Relaxed structures from a DFT study of the reaction Ru(EtCp)(dmpd)* + H* → Ru(EtCp)* + Hdmpd* on Ru(0001) precovered with 10.1 H per nm²

They can include metastable forms and reference structures, such as a clean host or a free molecule. Learned potentials proposed many of the starting structures, and made any amorphous part.

A slab (H16Ru100), relaxed in rev-vdW-DF2 with the first 50 atoms held:
116
Lattice="13.5531 0 0 -6.7765 11.7373 0 0 0 27.5" pbc="T T F"
Ru 0 1.565 6
Ru 2.711 1.565 6
Ru 5.421 1.565 6
Ru 8.132 1.565 6
Ru 10.842 1.565 6
Ru -1.355 3.912 6
Ru 1.355 3.912 6
Ru 4.066 3.912 6
Ru 6.777 3.912 6
Ru 9.487 3.912 6
Ru -2.711 6.26 6
Ru 0 6.26 6
Ru 2.711 6.26 6
Ru 5.421 6.26 6
Ru 8.132 6.26 6
Ru -4.066 8.607 6
Ru -1.355 8.607 6
Ru 1.355 8.607 6
Ru 4.066 8.607 6
Ru 6.776 8.607 6
Ru -5.421 10.955 6
Ru -2.711 10.955 6
Ru 0 10.955 6
Ru 2.711 10.955 6
Ru 5.421 10.955 6
Ru 1.355 0.782 8.138
Ru 4.066 0.782 8.138
Ru 6.777 0.782 8.138
Ru 9.487 0.782 8.138
Ru 12.198 0.782 8.138
Ru 0 3.13 8.138
Ru 2.711 3.13 8.138
Ru 5.421 3.13 8.138
Ru 8.132 3.13 8.138
Ru 10.843 3.13 8.138
Ru -1.355 5.477 8.138
Ru 1.355 5.477 8.138
Ru 4.066 5.477 8.138
Ru 6.777 5.477 8.138
Ru 9.487 5.477 8.138
Ru -2.711 7.825 8.138
Ru 0 7.825 8.138
Ru 2.711 7.825 8.138
Ru 5.421 7.825 8.138
Ru 8.132 7.825 8.138
Ru -4.066 10.172 8.138
Ru -1.355 10.172 8.138
Ru 1.355 10.172 8.138
Ru 4.066 10.172 8.138
Ru 6.777 10.172 8.138
Ru -0.001 1.564 10.268
Ru 2.712 1.564 10.27
Ru 5.422 1.564 10.267
Ru 8.134 1.565 10.264
Ru 10.843 1.563 10.265
Ru -1.357 3.915 10.262
Ru 1.355 3.914 10.257
Ru 4.066 3.916 10.261
Ru 6.778 3.914 10.267
Ru 9.487 3.91 10.259
Ru -2.705 6.258 10.261
Ru 0.007 6.261 10.26
Ru 2.706 6.264 10.261
Ru 5.418 6.261 10.266
Ru 8.134 6.259 10.259
Ru -4.063 8.604 10.271
Ru -1.352 8.604 10.259
Ru 1.358 8.601 10.261
Ru 4.066 8.602 10.257
Ru 6.778 8.607 10.258
Ru -5.419 10.955 10.271
Ru -2.708 10.953 10.27
Ru 0.006 10.953 10.261
Ru 2.713 10.951 10.27
Ru 5.419 10.955 10.263
Ru -1.319 5.495 12.345
Ru 1.354 5.484 12.321
Ru 4.048 5.505 12.34
Ru 0.008 7.82 12.322
Ru 2.715 7.828 12.322
Ru 5.419 7.833 12.322
Ru 1.358 10.133 12.344
Ru 4.068 10.132 12.344
Ru 1.361 0.782 12.391
Ru 4.061 0.78 12.392
Ru 6.776 0.761 12.391
Ru 9.488 0.758 12.396
Ru 12.203 0.757 12.39
Ru 5.406 3.142 12.392
Ru 8.131 3.13 12.387
Ru 10.863 3.142 12.389
Ru 0.014 3.16 12.361
Ru 2.698 3.162 12.359
Ru 6.758 5.512 12.368
Ru 9.488 5.497 12.39
Ru -2.675 7.822 12.363
Ru 8.096 7.823 12.365
Ru -1.332 10.142 12.363
Ru 6.758 10.145 12.361
Ru -4.061 10.169 12.393
H 2.71 -0.001 13.443
H 9.493 2.349 13.412
H -1.352 2.37 13.412
H 1.352 2.406 13.426
H 4.062 2.378 13.422
H 6.772 2.35 13.416
H -2.693 4.715 13.412
H 5.396 4.737 13.419
H 8.131 4.722 13.411
H 9.486 7.025 13.413
H -2.665 9.358 13.433
H 8.089 9.361 13.43
H -1.334 11.723 13.422
H 1.355 11.709 13.424
H 4.059 11.708 13.424
H 6.76 11.722 13.426
